Relaxed structures from a DFT study of AlH3(NMe3) adsorbed on bare Cu(111)

They can include metastable forms and reference structures, such as a clean host or a free molecule. Learned potentials proposed many of the starting structures, and made any amorphous part.

A slab (AlC3Cu64H12N), relaxed in r2SCAN+rVV10 with the first 32 atoms held:
81
Lattice="10.07 0 0 -5.035 8.7209 0 0 0 27" pbc="T T F"
Cu 0 1.454 5
Cu 2.518 1.454 5
Cu 5.035 1.454 5
Cu 7.553 1.454 5
Cu -1.259 3.634 5
Cu 1.259 3.634 5
Cu 3.776 3.634 5
Cu 6.294 3.634 5
Cu -2.518 5.814 5
Cu 0 5.814 5
Cu 2.518 5.814 5
Cu 5.035 5.814 5
Cu -3.776 7.994 5
Cu -1.259 7.994 5
Cu 1.259 7.994 5
Cu 3.776 7.994 5
Cu 1.259 0.727 7.056
Cu 3.776 0.727 7.056
Cu 6.294 0.727 7.056
Cu 8.811 0.727 7.056
Cu 0 2.907 7.056
Cu 2.518 2.907 7.056
Cu 5.035 2.907 7.056
Cu 7.553 2.907 7.056
Cu -1.259 5.087 7.056
Cu 1.259 5.087 7.056
Cu 3.776 5.087 7.056
Cu 6.294 5.087 7.056
Cu -2.518 7.267 7.056
Cu 0 7.267 7.056
Cu 2.518 7.267 7.056
Cu 5.035 7.267 7.056
Cu 2.482 0.015 9.107
Cu 5 0.02 9.094
Cu 7.513 0.02 9.089
Cu 10.033 0.016 9.092
Cu 1.223 2.201 9.095
Cu 3.745 2.203 9.107
Cu 6.253 2.208 9.107
Cu 8.771 2.199 9.086
Cu -0.037 4.385 9.087
Cu 2.484 4.384 9.093
Cu 5.01 4.372 9.115
Cu 7.497 4.391 9.138
Cu -1.303 6.561 9.107
Cu 1.221 6.564 9.09
Cu 3.74 6.561 9.087
Cu 6.271 6.556 9.115
Cu -0.045 1.478 11.124
Cu 2.463 1.484 11.139
Cu 4.973 1.462 11.13
Cu 7.516 1.458 11.114
Cu -1.278 3.643 11.086
Cu 1.214 3.66 11.126
Cu 3.696 3.659 11.129
Cu -0.022 5.842 11.117
Cu 2.467 5.844 11.127
Cu 4.962 5.856 11.116
Cu -3.838 8.05 11.129
Cu -1.298 8.042 11.129
Cu 1.215 8.019 11.127
Cu 3.724 8.023 11.126
Cu 6.225 3.621 11.213
Cu -2.539 5.876 11.211
H 6.101 3.316 12.779
H -2.311 6.115 12.775
Al 6.457 4.996 13.239
H -0.623 4.14 13.704
H 8.487 2.65 13.761
H 5.351 5.661 14.176
C -1.256 3.517 14.339
N -2.433 4.291 14.781
H -1.325 6.073 14.946
H 6.457 2.569 15.05
H -0.679 3.18 15.207
C 6.782 3.433 15.63
C -1.979 5.46 15.565
H 5.91 4.001 15.949
H -2.846 6.048 15.866
H 7.347 3.094 16.504
H -1.433 5.125 16.453

A slab (AlC3Cu64H12N), relaxed in r2SCAN+rVV10 with the first 32 atoms held:
81
Lattice="10.07 0 0 -5.035 8.7209 0 0 0 27" pbc="T T F"
Cu 0 1.454 5
Cu 2.518 1.454 5
Cu 5.035 1.454 5
Cu 7.553 1.454 5
Cu -1.259 3.634 5
Cu 1.259 3.634 5
Cu 3.776 3.634 5
Cu 6.294 3.634 5
Cu -2.518 5.814 5
Cu 0 5.814 5
Cu 2.518 5.814 5
Cu 5.035 5.814 5
Cu -3.776 7.994 5
Cu -1.259 7.994 5
Cu 1.259 7.994 5
Cu 3.776 7.994 5
Cu 1.259 0.727 7.056
Cu 3.776 0.727 7.056
Cu 6.294 0.727 7.056
Cu 8.811 0.727 7.056
Cu 0 2.907 7.056
Cu 2.518 2.907 7.056
Cu 5.035 2.907 7.056
Cu 7.553 2.907 7.056
Cu -1.259 5.087 7.056
Cu 1.259 5.087 7.056
Cu 3.776 5.087 7.056
Cu 6.294 5.087 7.056
Cu -2.518 7.267 7.056
Cu 0 7.267 7.056
Cu 2.518 7.267 7.056
Cu 5.035 7.267 7.056
Cu 2.48 0.016 9.101
Cu 5.002 0.019 9.085
Cu 7.514 0.02 9.086
Cu 10.027 0.018 9.083
Cu 1.22 2.203 9.098
Cu 3.743 2.205 9.101
Cu 6.254 2.207 9.1
Cu 8.773 2.21 9.1
Cu -0.045 4.378 9.1
Cu 2.48 4.389 9.083
Cu 5.005 4.378 9.101
Cu -1.302 6.562 9.1
Cu 1.222 6.564 9.086
Cu 3.736 6.564 9.085
Cu 6.263 6.558 9.101
Cu 7.512 4.384 9.191
Cu 7.5 1.447 11.102
Cu -0.033 1.452 11.119
Cu 2.466 1.483 11.14
Cu 4.962 1.454 11.119
Cu 1.243 3.663 11.119
Cu 3.686 3.661 11.121
Cu 2.464 5.85 11.13
Cu -0.02 5.863 11.102
Cu 4.95 5.863 11.104
Cu 1.21 8.022 11.128
Cu 3.719 8.022 11.13
Cu -3.845 8.059 11.121
Cu -1.296 8.057 11.118
Cu -1.221 3.612 11.181
Cu 6.15 3.612 11.179
Cu -2.571 5.949 11.178
H -1.095 3.541 12.844
H 6.021 3.517 12.832
H -2.554 6.111 12.828
Al 7.494 4.395 12.977
N 7.468 4.418 14.981
H 5.371 4.609 15.044
H 6.261 6.142 15.041
H 6.576 2.514 15.092
H 8.349 2.509 15.113
H -0.508 4.604 15.107
H -1.393 6.139 15.074
C 6.248 5.126 15.433
C 7.459 3.023 15.477
C -1.395 5.124 15.468
H 6.214 5.147 16.527
H 7.447 3.017 16.571
H -1.395 5.148 16.562

A slab (AlC3Cu64H12N), relaxed in r2SCAN+rVV10 with the first 32 atoms held:
81
Lattice="10.07 0 0 -5.035 8.7209 0 0 0 27" pbc="T T F"
Cu 0 1.454 5
Cu 2.518 1.454 5
Cu 5.035 1.454 5
Cu 7.553 1.454 5
Cu -1.259 3.634 5
Cu 1.259 3.634 5
Cu 3.776 3.634 5
Cu 6.294 3.634 5
Cu -2.518 5.814 5
Cu 0 5.814 5
Cu 2.518 5.814 5
Cu 5.035 5.814 5
Cu -3.776 7.994 5
Cu -1.259 7.994 5
Cu 1.259 7.994 5
Cu 3.776 7.994 5
Cu 1.259 0.727 7.056
Cu 3.776 0.727 7.056
Cu 6.294 0.727 7.056
Cu 8.811 0.727 7.056
Cu 0 2.907 7.056
Cu 2.518 2.907 7.056
Cu 5.035 2.907 7.056
Cu 7.553 2.907 7.056
Cu -1.259 5.087 7.056
Cu 1.259 5.087 7.056
Cu 3.776 5.087 7.056
Cu 6.294 5.087 7.056
Cu -2.518 7.267 7.056
Cu 0 7.267 7.056
Cu 2.518 7.267 7.056
Cu 5.035 7.267 7.056
Cu 2.477 0.024 9.091
Cu 4.996 0.021 9.09
Cu 7.519 0.016 9.104
Cu 10.034 0.021 9.096
Cu 1.219 2.206 9.106
Cu 3.735 2.203 9.093
Cu 6.256 2.202 9.097
Cu 8.781 2.201 9.104
Cu -0.024 4.371 9.109
Cu 2.463 4.392 9.147
Cu 4.995 4.385 9.093
Cu 7.515 4.384 9.091
Cu -1.296 6.562 9.084
Cu 1.238 6.556 9.109
Cu 3.734 6.562 9.106
Cu 6.253 6.563 9.092
Cu -0.065 1.467 11.131
Cu 2.482 1.457 11.123
Cu 4.988 1.481 11.131
Cu 7.496 1.486 11.138
Cu 3.752 3.647 11.117
Cu -1.34 3.659 11.116
Cu 6.246 3.66 11.131
Cu -2.566 5.845 11.124
Cu 5.014 5.843 11.123
Cu -0.07 5.855 11.096
Cu -3.823 8.021 11.126
Cu -1.31 8.021 11.123
Cu 3.732 8.043 11.131
Cu 1.196 8.052 11.115
Cu 1.181 3.631 11.211
Cu 2.482 5.883 11.21
H 1.027 3.276 12.76
H 2.721 6.193 12.758
Al 2.137 4.582 13.261
H -0.974 4.981 13.595
H 0.219 7.069 13.576
H 3.221 3.952 14.241
C 0.655 6.828 14.548
C -0.537 4.742 14.568
H 1.63 7.307 14.62
H -0.454 3.66 14.655
N 0.806 5.359 14.671
H -0.003 7.197 15.341
H -1.183 5.133 15.36
C 1.362 5.055 16.009
H 1.466 3.978 16.123
H 2.346 5.51 16.106
H 0.693 5.448 16.781

A slab (AlC3Cu64H12N), relaxed in r2SCAN+rVV10 with the first 32 atoms held:
81
Lattice="10.07 0 0 -5.035 8.7209 0 0 0 27" pbc="T T F"
Cu 0 1.454 5
Cu 2.518 1.454 5
Cu 5.035 1.454 5
Cu 7.553 1.454 5
Cu -1.259 3.634 5
Cu 1.259 3.634 5
Cu 3.776 3.634 5
Cu 6.294 3.634 5
Cu -2.518 5.814 5
Cu 0 5.814 5
Cu 2.518 5.814 5
Cu 5.035 5.814 5
Cu -3.776 7.994 5
Cu -1.259 7.994 5
Cu 1.259 7.994 5
Cu 3.776 7.994 5
Cu 1.259 0.727 7.056
Cu 3.776 0.727 7.056
Cu 6.294 0.727 7.056
Cu 8.811 0.727 7.056
Cu 0 2.907 7.056
Cu 2.518 2.907 7.056
Cu 5.035 2.907 7.056
Cu 7.553 2.907 7.056
Cu -1.259 5.087 7.056
Cu 1.259 5.087 7.056
Cu 3.776 5.087 7.056
Cu 6.294 5.087 7.056
Cu -2.518 7.267 7.056
Cu 0 7.267 7.056
Cu 2.518 7.267 7.056
Cu 5.035 7.267 7.056
Cu 2.479 0.018 9.093
Cu 4.999 0.018 9.096
Cu 7.517 0.02 9.082
Cu 10.029 0.02 9.08
Cu 1.218 2.201 9.092
Cu 3.738 2.202 9.099
Cu 6.26 2.202 9.096
Cu 8.771 2.201 9.094
Cu -0.049 4.388 9.132
Cu 2.479 4.385 9.092
Cu 5 4.384 9.093
Cu 7.524 4.389 9.138
Cu -1.298 6.551 9.138
Cu 1.22 6.564 9.094
Cu 3.738 6.566 9.08
Cu 6.26 6.56 9.099
Cu -0.036 1.453 11.117
Cu 2.47 1.486 11.14
Cu 4.977 1.486 11.139
Cu 7.482 1.456 11.114
Cu 1.244 3.642 11.109
Cu 6.201 3.641 11.113
Cu 3.724 3.658 11.14
Cu 2.5 5.845 11.117
Cu 4.947 5.841 11.117
Cu 3.723 8.024 11.12
Cu -3.844 8.056 11.117
Cu -1.312 8.07 11.113
Cu 1.221 8.054 11.115
Cu -1.311 3.567 11.172
Cu -2.655 5.893 11.185
Cu 0.032 5.891 11.172
H -1.323 3.393 12.825
H -2.776 5.965 12.85
H 0.175 5.985 12.827
Al -1.298 5.107 12.983
H -0.065 3.358 15.045
H 0.829 4.89 15.046
N -1.267 5.087 14.987
H 7.588 3.369 15.085
H 6.708 4.908 15.117
H -2.143 6.997 15.119
H -0.37 6.989 15.092
C -0.049 4.375 15.437
C -2.476 4.386 15.477
C -1.253 6.482 15.48
H -0.013 4.354 16.53
H -2.475 4.363 16.572
H -1.236 6.49 16.575

A slab (AlC3Cu64H12N), relaxed in r2SCAN+rVV10 with the first 32 atoms held:
81
Lattice="10.07 0 0 -5.035 8.7209 0 0 0 27" pbc="T T F"
Cu 0 1.454 5
Cu 2.518 1.454 5
Cu 5.035 1.454 5
Cu 7.553 1.454 5
Cu -1.259 3.634 5
Cu 1.259 3.634 5
Cu 3.776 3.634 5
Cu 6.294 3.634 5
Cu -2.518 5.814 5
Cu 0 5.814 5
Cu 2.518 5.814 5
Cu 5.035 5.814 5
Cu -3.776 7.994 5
Cu -1.259 7.994 5
Cu 1.259 7.994 5
Cu 3.776 7.994 5
Cu 1.259 0.727 7.056
Cu 3.776 0.727 7.056
Cu 6.294 0.727 7.056
Cu 8.811 0.727 7.056
Cu 0 2.907 7.056
Cu 2.518 2.907 7.056
Cu 5.035 2.907 7.056
Cu 7.553 2.907 7.056
Cu -1.259 5.087 7.056
Cu 1.259 5.087 7.056
Cu 3.776 5.087 7.056
Cu 6.294 5.087 7.056
Cu -2.518 7.267 7.056
Cu 0 7.267 7.056
Cu 2.518 7.267 7.056
Cu 5.035 7.267 7.056
Cu 2.494 0.011 9.111
Cu 5.005 0.018 9.083
Cu 7.505 0.014 9.1
Cu 10.034 0.02 9.088
Cu 1.219 2.205 9.104
Cu 3.74 2.198 9.101
Cu 6.265 2.199 9.098
Cu 8.781 2.2 9.083
Cu -0.026 4.398 9.093
Cu 2.479 4.381 9.105
Cu 5.003 4.382 9.108
Cu 7.516 4.39 9.118
Cu -1.31 6.543 9.126
Cu 1.215 6.554 9.09
Cu 3.739 6.565 9.094
Cu 6.269 6.554 9.121
Cu -0.042 1.473 11.133
Cu 2.471 1.485 11.136
Cu 4.991 1.493 11.12
Cu 7.516 1.481 11.122
Cu -1.27 3.64 11.098
Cu 6.233 3.632 11.127
Cu 3.723 3.654 11.143
Cu 2.482 5.832 11.129
Cu 4.948 5.839 11.132
Cu -3.831 8.046 11.12
Cu -1.293 8.038 11.14
Cu 1.232 8.034 11.144
Cu 3.727 8.027 11.128
Cu 1.216 3.662 11.16
Cu -2.644 5.835 11.244
Cu -0.038 5.813 11.22
H 0.029 7.274 12.049
H -2.977 5.764 12.843
Al -1.385 5.061 13.184
H -0.731 8.21 13.739
H -1.44 3.773 14.128
H -2.399 7.854 14.216
H 1.029 6.668 14.251
C -1.356 7.787 14.523
N -0.998 6.367 14.747
C 0.443 6.265 15.077
H 0.702 5.215 15.222
H -1.204 8.352 15.448
H -2.855 5.914 15.635
C -1.797 5.875 15.895
H 0.658 6.824 15.992
H -1.524 4.845 16.112
H -1.611 6.509 16.767

A slab (AlC3Cu64H12N), relaxed in rev-vdW-DF2 with the first 32 atoms held:
81
Lattice="10.204 0 0 -5.102 8.8369 0 0 0 27.3591" pbc="T T F"
Cu 0 1.473 5.066
Cu 2.551 1.473 5.066
Cu 5.102 1.473 5.066
Cu 7.653 1.473 5.066
Cu -1.276 3.682 5.066
Cu 1.276 3.682 5.066
Cu 3.826 3.682 5.066
Cu 6.378 3.682 5.066
Cu -2.551 5.891 5.066
Cu 0 5.891 5.066
Cu 2.551 5.891 5.066
Cu 5.102 5.891 5.066
Cu -3.826 8.1 5.066
Cu -1.276 8.1 5.066
Cu 1.276 8.1 5.066
Cu 3.826 8.1 5.066
Cu 1.276 0.737 7.15
Cu 3.826 0.737 7.15
Cu 6.378 0.737 7.15
Cu 8.928 0.737 7.15
Cu 0 2.946 7.15
Cu 2.551 2.946 7.15
Cu 5.102 2.946 7.15
Cu 7.653 2.946 7.15
Cu -1.276 5.155 7.15
Cu 1.276 5.155 7.15
Cu 3.826 5.155 7.15
Cu 6.378 5.155 7.15
Cu -2.551 7.364 7.15
Cu 0 7.364 7.15
Cu 2.552 7.364 7.15
Cu 5.102 7.364 7.15
Cu 2.518 0.015 9.223
Cu 5.069 0.019 9.21
Cu 7.615 0.02 9.207
Cu 10.168 0.016 9.209
Cu 1.242 2.229 9.214
Cu 3.797 2.231 9.224
Cu 6.339 2.239 9.229
Cu 8.89 2.226 9.202
Cu -0.034 4.443 9.202
Cu 2.52 4.441 9.21
Cu 5.08 4.429 9.236
Cu -1.319 6.647 9.227
Cu 3.792 6.648 9.204
Cu 6.358 6.642 9.235
Cu 1.24 6.651 9.208
Cu 7.598 4.45 9.257
Cu -1.287 3.689 11.223
Cu -0.042 1.496 11.274
Cu 2.501 1.502 11.287
Cu 5.043 1.48 11.274
Cu 7.621 1.476 11.261
Cu 1.235 3.707 11.275
Cu 3.749 3.705 11.273
Cu -0.017 5.918 11.262
Cu 2.504 5.92 11.275
Cu 5.031 5.933 11.26
Cu -1.31 8.149 11.273
Cu 1.236 8.124 11.277
Cu 3.779 8.128 11.275
Cu -3.885 8.157 11.272
Cu 6.315 3.669 11.362
Cu -2.569 5.953 11.355
H 6.232 3.404 12.965
H -2.364 6.161 12.951
Al 6.537 5.074 13.424
H -0.647 4.281 13.927
H -1.583 2.762 13.975
H 5.414 5.74 14.349
C -1.275 3.639 14.561
N -2.473 4.391 15.002
H -1.41 6.213 15.157
H 6.579 2.636 15.262
H -0.69 3.308 15.437
C 6.883 3.515 15.846
C -2.05 5.578 15.783
H -2.938 6.149 16.086
H 5.987 4.068 16.157
H 7.446 3.186 16.736
H -1.488 5.262 16.678

A slab (AlC3Cu64H12N), relaxed in vdW-DF2 with the first 32 atoms held:
81
Lattice="10.6168 0 0 -5.3084 9.1944 0 0 0 28.4661" pbc="T T F"
Cu 0 1.533 5.271
Cu 2.655 1.533 5.271
Cu 5.308 1.533 5.271
Cu 7.963 1.533 5.271
Cu -1.327 3.831 5.271
Cu 1.327 3.831 5.271
Cu 3.981 3.831 5.271
Cu 6.636 3.831 5.271
Cu -2.655 6.13 5.271
Cu 0 6.13 5.271
Cu 2.655 6.13 5.271
Cu 5.308 6.13 5.271
Cu -3.981 8.428 5.271
Cu -1.327 8.428 5.271
Cu 1.327 8.428 5.271
Cu 3.981 8.428 5.271
Cu 1.327 0.766 7.439
Cu 3.981 0.766 7.439
Cu 6.636 0.766 7.439
Cu 9.289 0.766 7.439
Cu 0 3.065 7.439
Cu 2.655 3.065 7.439
Cu 5.308 3.065 7.439
Cu 7.963 3.065 7.439
Cu -1.327 5.363 7.439
Cu 1.327 5.363 7.439
Cu 3.981 5.363 7.439
Cu 6.636 5.363 7.439
Cu -2.655 7.662 7.439
Cu 0 7.662 7.439
Cu 2.655 7.662 7.439
Cu 5.308 7.662 7.439
Cu 2.628 0.015 9.585
Cu 5.286 0.013 9.57
Cu 7.93 0.013 9.572
Cu 10.585 0.012 9.572
Cu 1.3 2.315 9.582
Cu 3.955 2.314 9.586
Cu 6.607 2.336 9.616
Cu 9.259 2.306 9.559
Cu -0.022 4.621 9.558
Cu 2.629 4.619 9.573
Cu 5.299 4.601 9.617
Cu -1.374 6.903 9.616
Cu 1.3 6.918 9.572
Cu 3.95 6.914 9.566
Cu 6.627 6.903 9.616
Cu 7.909 4.628 9.654
Cu -1.294 3.813 11.647
Cu -0.025 1.544 11.74
Cu 5.261 1.525 11.722
Cu 7.954 1.518 11.711
Cu 2.617 1.555 11.749
Cu 1.306 3.848 11.739
Cu 3.908 3.843 11.72
Cu 0.007 6.146 11.71
Cu 2.621 6.15 11.739
Cu 5.237 6.17 11.702
Cu 1.304 8.442 11.741
Cu 3.947 8.447 11.738
Cu -4.029 8.488 11.719
Cu -1.344 8.474 11.721
Cu 6.58 3.803 11.857
Cu -2.66 6.194 11.852
H 6.616 3.715 13.582
H -2.569 6.218 13.572
Al 6.897 5.217 14.212
H -1.573 2.932 14.642
H -0.673 4.46 14.604
H 5.756 5.875 15.084
C -1.255 3.788 15.235
N -2.468 4.515 15.756
H -1.433 6.362 15.94
H 7.031 2.726 16.019
H -0.637 3.445 16.071
C 7.347 3.579 16.619
C -2.022 5.698 16.572
H -2.899 6.231 16.939
H 6.468 4.102 16.994
H -1.413 5.364 17.418
H 7.954 3.229 17.46

A slab (AlC3Cu64H12N), relaxed in rev-vdW-DF2 with the first 32 atoms held:
81
Lattice="10.204 0 0 -5.102 8.8369 0 0 0 27.3591" pbc="T T F"
Cu 0 1.473 5.066
Cu 2.551 1.473 5.066
Cu 5.102 1.473 5.066
Cu 7.653 1.473 5.066
Cu -1.276 3.682 5.066
Cu 1.276 3.682 5.066
Cu 3.826 3.682 5.066
Cu 6.378 3.682 5.066
Cu -2.551 5.891 5.066
Cu 0 5.891 5.066
Cu 2.551 5.891 5.066
Cu 5.102 5.891 5.066
Cu -3.826 8.1 5.066
Cu -1.276 8.1 5.066
Cu 1.276 8.1 5.066
Cu 3.826 8.1 5.066
Cu 1.276 0.737 7.15
Cu 3.826 0.737 7.15
Cu 6.378 0.737 7.15
Cu 8.928 0.737 7.15
Cu 0 2.946 7.15
Cu 2.551 2.946 7.15
Cu 5.102 2.946 7.15
Cu 7.653 2.946 7.15
Cu -1.276 5.155 7.15
Cu 1.276 5.155 7.15
Cu 3.826 5.155 7.15
Cu 6.378 5.155 7.15
Cu -2.551 7.364 7.15
Cu 0 7.364 7.15
Cu 2.552 7.364 7.15
Cu 5.102 7.364 7.15
Cu 2.529 0.012 9.226
Cu 5.075 0.02 9.198
Cu 7.607 0.015 9.219
Cu 10.169 0.02 9.206
Cu 1.236 2.234 9.222
Cu 3.792 2.228 9.219
Cu 6.351 2.228 9.214
Cu 8.899 2.231 9.201
Cu 2.514 4.439 9.223
Cu 5.07 4.44 9.225
Cu -0.025 4.457 9.21
Cu 7.618 4.451 9.241
Cu -1.325 6.63 9.243
Cu 1.233 6.641 9.208
Cu 6.358 6.639 9.246
Cu 3.792 6.653 9.21
Cu -1.284 3.689 11.244
Cu -0.04 1.493 11.28
Cu 2.506 1.506 11.285
Cu 5.061 1.515 11.267
Cu 7.619 1.502 11.27
Cu 1.236 3.711 11.307
Cu 3.776 3.703 11.292
Cu 6.32 3.682 11.271
Cu 2.521 5.91 11.273
Cu 5.018 5.916 11.278
Cu 1.254 8.143 11.288
Cu 3.779 8.133 11.278
Cu -3.879 8.153 11.268
Cu -1.311 8.151 11.276
Cu -2.672 5.917 11.408
Cu -0.032 5.886 11.36
H 0.013 7.381 12.174
H -2.921 5.872 13.056
Al -1.357 5.128 13.354
H -0.736 8.288 13.896
H -1.418 3.828 14.292
H 1.129 6.801 14.27
H -2.35 7.885 14.54
C -1.272 7.845 14.744
N -0.854 6.431 14.928
C 0.616 6.369 15.139
H 0.923 5.319 15.251
H -1.043 8.421 15.657
H -2.629 5.915 15.964
H 0.891 6.93 16.049
C -1.544 5.902 16.133
H -1.228 4.869 16.314
H -1.301 6.533 17.004

A slab (AlC3Cu64H12N), relaxed in vdW-DF2 with the first 32 atoms held:
81
Lattice="10.6168 0 0 -5.3084 9.1944 0 0 0 28.4661" pbc="T T F"
Cu 0 1.533 5.271
Cu 2.655 1.533 5.271
Cu 5.308 1.533 5.271
Cu 7.963 1.533 5.271
Cu -1.327 3.831 5.271
Cu 1.327 3.831 5.271
Cu 3.981 3.831 5.271
Cu 6.636 3.831 5.271
Cu -2.655 6.13 5.271
Cu 0 6.13 5.271
Cu 2.655 6.13 5.271
Cu 5.308 6.13 5.271
Cu -3.981 8.428 5.271
Cu -1.327 8.428 5.271
Cu 1.327 8.428 5.271
Cu 3.981 8.428 5.271
Cu 1.327 0.766 7.439
Cu 3.981 0.766 7.439
Cu 6.636 0.766 7.439
Cu 9.289 0.766 7.439
Cu 0 3.065 7.439
Cu 2.655 3.065 7.439
Cu 5.308 3.065 7.439
Cu 7.963 3.065 7.439
Cu -1.327 5.363 7.439
Cu 1.327 5.363 7.439
Cu 3.981 5.363 7.439
Cu 6.636 5.363 7.439
Cu -2.655 7.662 7.439
Cu 0 7.662 7.439
Cu 2.655 7.662 7.439
Cu 5.308 7.662 7.439
Cu 2.64 0.005 9.592
Cu 5.289 0.019 9.56
Cu 7.915 0.007 9.591
Cu 10.584 0.015 9.566
Cu 1.289 2.318 9.585
Cu 3.95 2.315 9.585
Cu 6.617 2.314 9.576
Cu 9.265 2.327 9.575
Cu -0.02 4.64 9.579
Cu 2.622 4.614 9.587
Cu 5.279 4.616 9.586
Cu 7.936 4.63 9.632
Cu -1.372 6.888 9.628
Cu 1.279 6.9 9.589
Cu 3.954 6.921 9.57
Cu 6.634 6.896 9.645
Cu -0.033 1.543 11.734
Cu 2.614 1.563 11.746
Cu 5.275 1.583 11.717
Cu 7.938 1.557 11.723
Cu -1.314 3.835 11.715
Cu 6.577 3.819 11.712
Cu 2.64 6.136 11.718
Cu 5.219 6.149 11.731
Cu -4.032 8.484 11.725
Cu -1.372 8.5 11.723
Cu 3.937 8.456 11.738
Cu 1.309 3.846 11.757
Cu 3.938 3.846 11.755
Cu 1.325 8.474 11.754
Cu -0.032 6.072 11.894
Cu -2.802 6.153 11.95
H -0.009 7.699 12.542
H -2.855 6.085 13.709
Al -1.393 5.259 13.924
H -0.598 8.389 14.504
H 1.286 6.849 14.712
H -1.504 3.954 14.822
H -2.143 8.024 15.293
C -1.06 7.958 15.387
N -0.661 6.509 15.511
C 0.84 6.41 15.602
H 1.127 5.36 15.665
H -0.731 8.508 16.275
H 1.197 6.939 16.491
H -2.349 6.013 16.712
C -1.262 5.969 16.783
H -0.958 4.935 16.918
H -0.928 6.573 17.633
